Relaxed surfaces of Nb3V2Ta2B4C4 (Immm)

Miller indices refer to the conventional cell with roughly a = 3.2 Å, b = 3.1 Å, c = 31.1 Å. A slab's termination, or an adsorbate's site, needn't be the most stable one. Unless it was free, the lattice is the bulk crystal's, which may come from another functional.

A (110) slab (16 B, 16 C, 12 Nb, 8 Ta and 8 V atoms), relaxed in RPBE with the first 30 atoms held:
60
Lattice="4.4726 0 0 -2.2363 15.6881 0 0 0 22.7255" pbc="T T F"
Nb 4.422 0 6.312
B 2.214 0.871 6.262
B -0.022 14.817 6.262
B 1.124 1.895 7.218
C 3.395 4.476 7.216
C 1.172 6.701 7.234
C -1.064 8.987 7.234
C 1.159 11.212 7.216
B -1.112 13.793 7.218
V 3.346 2.494 7.372
Ta 1.158 4.552 7.432
Nb 3.413 6.746 7.437
Nb 1.177 8.942 7.437
Ta -1.078 11.136 7.432
V 1.109 13.194 7.372
Nb 2.28 0 8.436
B 0.044 0.928 8.436
B 2.28 14.76 8.436
B 3.42 1.897 9.554
V 1.183 2.5 9.554
C 1.183 4.488 9.554
Ta 3.42 4.484 9.554
Nb 1.183 6.681 9.554
C 3.42 6.711 9.554
Nb -1.053 9.007 9.554
C 1.183 8.977 9.554
C -1.053 11.2 9.554
Ta 1.183 11.204 9.554
V -1.053 13.188 9.554
B 1.183 13.791 9.554
Nb 0.091 0 10.701
B 2.326 0.913 10.686
B 0.089 14.775 10.686
V 3.479 2.493 11.748
Ta 1.229 4.442 11.738
Nb 3.452 6.693 11.74
Nb 1.216 8.995 11.74
Ta -1.007 11.247 11.738
V 1.242 13.195 11.748
B 1.225 1.903 11.76
C 3.466 4.507 11.785
C 1.216 6.709 11.825
C -1.021 8.979 11.825
C 1.23 11.181 11.785
B -1.011 13.785 11.76
Nb 2.384 0 12.903
B 0.146 0.896 13.058
B -2.09 14.792 13.058
B 3.526 2.01 13.9
V 1.331 2.537 13.873
Ta 3.501 4.537 13.885
Nb 1.236 6.748 13.904
Nb -1 8.94 13.904
Ta 1.265 11.151 13.885
V -0.906 13.151 13.873
B 1.29 13.678 13.9
C 1.264 4.48 14.116
C 3.477 6.705 14.091
C 1.241 8.983 14.091
C -0.972 11.208 14.116

A (110) slab (16 B, 16 C, 12 Nb, 8 Ta and 8 V atoms), relaxed in RPBE with the first 30 atoms held:
60
Lattice="4.4726 0 0 -2.2363 15.6881 0 0 0 22.7255" pbc="T T F"
C 1.266 4.481 6.087
C 3.483 6.709 6.122
C 1.246 8.979 6.122
C -0.97 11.207 6.087
B 3.526 2.003 6.301
V 1.329 2.534 6.33
Ta 3.503 4.536 6.319
Nb 1.241 6.749 6.317
Nb -0.995 8.939 6.317
Ta 1.266 11.152 6.319
V -0.907 13.154 6.33
B 1.29 13.685 6.301
B 0.147 0.896 7.163
B -2.089 14.792 7.163
Nb 2.387 0 7.322
B 1.227 1.897 8.436
V 3.463 2.5 8.436
Ta 1.227 4.484 8.436
C 3.463 4.488 8.436
C 1.227 6.711 8.436
Nb 3.463 6.681 8.436
C -1.009 8.977 8.436
Nb 1.227 9.007 8.436
Ta -1.009 11.204 8.436
C 1.227 11.2 8.436
V 1.227 13.188 8.436
B -1.009 13.791 8.436
Nb 0.087 0 9.554
B 2.323 0.928 9.554
B 0.087 14.76 9.554
Ta 3.424 4.451 10.628
Nb 1.199 6.693 10.627
Nb -1.038 8.995 10.627
Ta 1.188 11.237 10.628
B 3.416 1.905 10.659
V 1.182 2.486 10.685
C 1.191 4.508 10.683
C 3.434 6.706 10.709
C 1.198 8.983 10.709
C -1.045 11.18 10.683
V -1.054 13.202 10.685
B 1.179 13.783 10.659
Nb 2.248 0 11.734
B 0.026 0.915 11.777
B 2.262 14.773 11.777
V 3.341 2.492 12.837
Ta 1.161 4.554 12.786
Nb 3.421 6.744 12.79
Nb 1.185 8.944 12.79
Ta -1.075 11.134 12.786
V 1.105 13.196 12.837
B 1.115 1.892 12.99
C 3.399 4.473 13
C 1.181 6.701 12.982
C -1.056 8.987 12.982
C 1.163 11.215 13
B -1.121 13.796 12.99
Nb 4.403 0 13.895
B 2.204 0.868 13.933
B -0.032 14.821 13.933

A (110) slab with H added as an adsorbate (32 B, 32 C, 1 H, 24 Nb, 16 Ta and 16 V atoms), relaxed in RPBE with the first 60 atoms held:
121
Lattice="8.9452 0 0 -2.2363 15.6881 0 0 0 22.7255" pbc="T T F"
Nb 4.422 0 6.312
Nb 8.895 0 6.312
B 2.214 0.871 6.262
B 6.687 0.871 6.262
B -0.022 14.817 6.262
B 4.451 14.817 6.262
B 1.124 1.895 7.218
B 5.597 1.895 7.218
C 3.395 4.476 7.216
C 7.868 4.476 7.216
C 1.172 6.701 7.234
C 5.645 6.701 7.234
C -1.064 8.987 7.234
C 3.408 8.987 7.234
C 1.159 11.212 7.216
C 5.632 11.212 7.216
B -1.112 13.793 7.218
B 3.36 13.793 7.218
V 3.346 2.494 7.372
V 7.818 2.494 7.372
Ta 1.158 4.552 7.432
Ta 5.631 4.552 7.432
Nb 3.413 6.746 7.437
Nb 7.886 6.746 7.437
Nb 1.177 8.942 7.437
Nb 5.649 8.942 7.437
Ta -1.078 11.136 7.432
Ta 3.394 11.136 7.432
V 1.109 13.194 7.372
V 5.582 13.194 7.372
Nb 2.28 0 8.436
Nb 6.752 0 8.436
B 0.044 0.928 8.436
B 4.516 0.928 8.436
B 2.28 14.76 8.436
B 6.752 14.76 8.436
B 3.42 1.897 9.554
B 7.892 1.897 9.554
V 1.183 2.5 9.554
V 5.656 2.5 9.554
C 1.183 4.488 9.554
Ta 3.42 4.484 9.554
C 5.656 4.488 9.554
Ta 7.892 4.484 9.554
Nb 1.183 6.681 9.554
C 3.42 6.711 9.554
Nb 5.656 6.681 9.554
C 7.892 6.711 9.554
Nb -1.053 9.007 9.554
C 1.183 8.977 9.554
Nb 3.42 9.007 9.554
C 5.656 8.977 9.554
C -1.053 11.2 9.554
Ta 1.183 11.204 9.554
C 3.42 11.2 9.554
Ta 5.656 11.204 9.554
V -1.053 13.188 9.554
V 3.42 13.188 9.554
B 1.183 13.791 9.554
B 5.656 13.791 9.554
Nb 0.09 0 10.701
Nb 4.561 0.001 10.7
B 2.322 0.92 10.677
B 6.797 0.913 10.684
B 0.089 14.776 10.683
B 4.561 14.775 10.685
V 3.478 2.495 11.748
V 7.953 2.494 11.748
Ta 1.23 4.442 11.741
Ta 5.701 4.445 11.74
Nb 3.454 6.689 11.737
Nb 7.926 6.69 11.736
Nb 1.218 8.995 11.735
Nb 5.689 8.992 11.735
Ta -1.008 11.248 11.744
Ta 3.464 11.244 11.741
V 5.713 13.194 11.748
B 1.226 1.9 11.759
B 5.697 1.904 11.759
C 3.466 4.506 11.782
C 7.938 4.506 11.782
C 1.217 6.708 11.826
C 5.689 6.708 11.826
C -1.02 8.98 11.826
C 3.452 8.977 11.826
C 1.229 11.182 11.785
C 5.7 11.178 11.782
V 1.235 13.198 11.76
B -1.012 13.787 11.762
B 3.458 13.785 11.762
Nb 2.379 0.013 12.88
Nb 6.861 0.002 12.899
B -2.093 14.79 13.046
B 2.401 14.788 13.037
B 0.143 0.895 13.057
B 4.62 0.894 13.054
B 3.522 2.003 13.902
B 7.999 2.007 13.902
V 1.325 2.538 13.876
V 5.8 2.534 13.87
Ta 3.502 4.532 13.885
Ta 7.973 4.532 13.885
Nb 1.236 6.742 13.903
Nb 5.709 6.743 13.902
Nb -1.001 8.94 13.902
Nb 3.472 8.941 13.903
Ta 1.268 11.15 13.885
Ta 5.742 11.148 13.884
V -0.913 13.143 13.883
V 3.585 13.145 13.873
B 1.335 13.672 13.928
B 5.773 13.671 13.904
C 1.265 4.48 14.117
C 5.738 4.479 14.115
C 3.477 6.704 14.088
C 7.95 6.706 14.09
C 1.242 8.976 14.088
C 5.713 8.976 14.089
C -0.973 11.198 14.103
C 3.507 11.201 14.114
H 0.407 14.351 14.61

A (110) slab with H added as an adsorbate (32 B, 32 C, 1 H, 24 Nb, 16 Ta and 16 V atoms), relaxed in RPBE with the first 60 atoms held:
121
Lattice="8.9452 0 0 -2.2363 15.6881 0 0 0 22.7255" pbc="T T F"
C 1.266 4.481 6.087
C 5.739 4.481 6.087
C 3.483 6.709 6.122
C 7.955 6.709 6.122
C 1.246 8.979 6.122
C 5.719 8.979 6.122
C -0.97 11.207 6.087
C 3.503 11.207 6.087
B 3.526 2.003 6.301
B 7.999 2.003 6.301
V 1.329 2.534 6.33
V 5.802 2.534 6.33
Ta 3.503 4.536 6.319
Ta 7.975 4.536 6.319
Nb 1.241 6.749 6.317
Nb 5.714 6.749 6.317
Nb -0.995 8.939 6.317
Nb 3.477 8.939 6.317
Ta 1.266 11.152 6.319
Ta 5.739 11.152 6.319
V -0.907 13.154 6.33
V 3.565 13.154 6.33
B 1.29 13.685 6.301
B 5.763 13.685 6.301
B 0.147 0.896 7.163
B 4.62 0.896 7.163
B -2.089 14.792 7.163
B 2.384 14.792 7.163
Nb 2.387 0 7.322
Nb 6.86 0 7.322
B 1.227 1.897 8.436
B 5.7 1.897 8.436
V 3.463 2.5 8.436
V 7.936 2.5 8.436
Ta 1.227 4.484 8.436
C 3.463 4.488 8.436
Ta 5.7 4.484 8.436
C 7.936 4.488 8.436
C 1.227 6.711 8.436
Nb 3.463 6.681 8.436
C 5.7 6.711 8.436
Nb 7.936 6.681 8.436
C -1.009 8.977 8.436
Nb 1.227 9.007 8.436
C 3.463 8.977 8.436
Nb 5.7 9.007 8.436
Ta -1.009 11.204 8.436
C 1.227 11.2 8.436
Ta 3.463 11.204 8.436
C 5.7 11.2 8.436
V 1.227 13.188 8.436
V 5.7 13.188 8.436
B -1.009 13.791 8.436
B 3.463 13.791 8.436
Nb 0.087 0 9.554
Nb 4.56 0 9.554
B 2.323 0.928 9.554
B 6.796 0.928 9.554
B 0.087 14.76 9.554
B 4.56 14.76 9.554
Ta 3.422 4.453 10.628
Ta 7.896 4.459 10.628
Nb 1.198 6.694 10.622
Nb 5.67 6.692 10.624
Nb -1.038 8.993 10.625
Nb 3.435 8.994 10.623
Ta 1.187 11.236 10.63
Ta 5.66 11.235 10.63
B 3.416 1.905 10.659
B 7.889 1.905 10.664
V 1.182 2.486 10.683
V 5.662 2.487 10.682
C 1.191 4.509 10.682
C 5.664 4.507 10.683
C 3.433 6.706 10.708
C 7.906 6.707 10.708
C 1.197 8.983 10.709
C 5.67 8.983 10.71
C -1.046 11.178 10.683
C 3.427 11.181 10.685
V -1.053 13.2 10.678
V 3.423 13.204 10.687
B 1.181 13.783 10.659
B 5.651 13.783 10.659
Nb 6.721 0.006 11.749
Nb 0.012 15.684 11.732
B 0.026 0.911 11.775
B 4.497 0.913 11.779
B 2.26 14.769 11.776
B 6.736 14.768 11.773
V 3.332 2.488 12.834
V 7.823 2.501 12.824
Ta 1.163 4.554 12.783
Ta 5.625 4.554 12.784
Nb 3.42 6.742 12.788
Nb 7.892 6.739 12.789
Nb 1.184 8.945 12.789
Nb 5.657 8.945 12.789
Ta -1.075 11.134 12.786
Ta 3.398 11.134 12.788
V 1.102 13.193 12.834
V 5.581 13.196 12.834
B 1.118 1.889 12.979
B 5.559 1.887 12.98
C 3.396 4.473 12.997
C 7.87 4.469 13.005
C 1.18 6.701 12.984
C 5.652 6.7 12.984
C -1.057 8.985 12.983
C 3.416 8.985 12.983
C 1.163 11.21 12.997
C 5.635 11.211 12.996
B -1.117 13.777 12.996
B 3.346 13.787 12.999
B 2.199 0.872 13.932
B -0.05 14.813 13.93
B 4.431 14.794 13.942
Nb 2.152 15.676 13.896
Nb 6.665 15.657 13.89
B 6.609 0.846 13.971
H 7.562 1.524 14.567
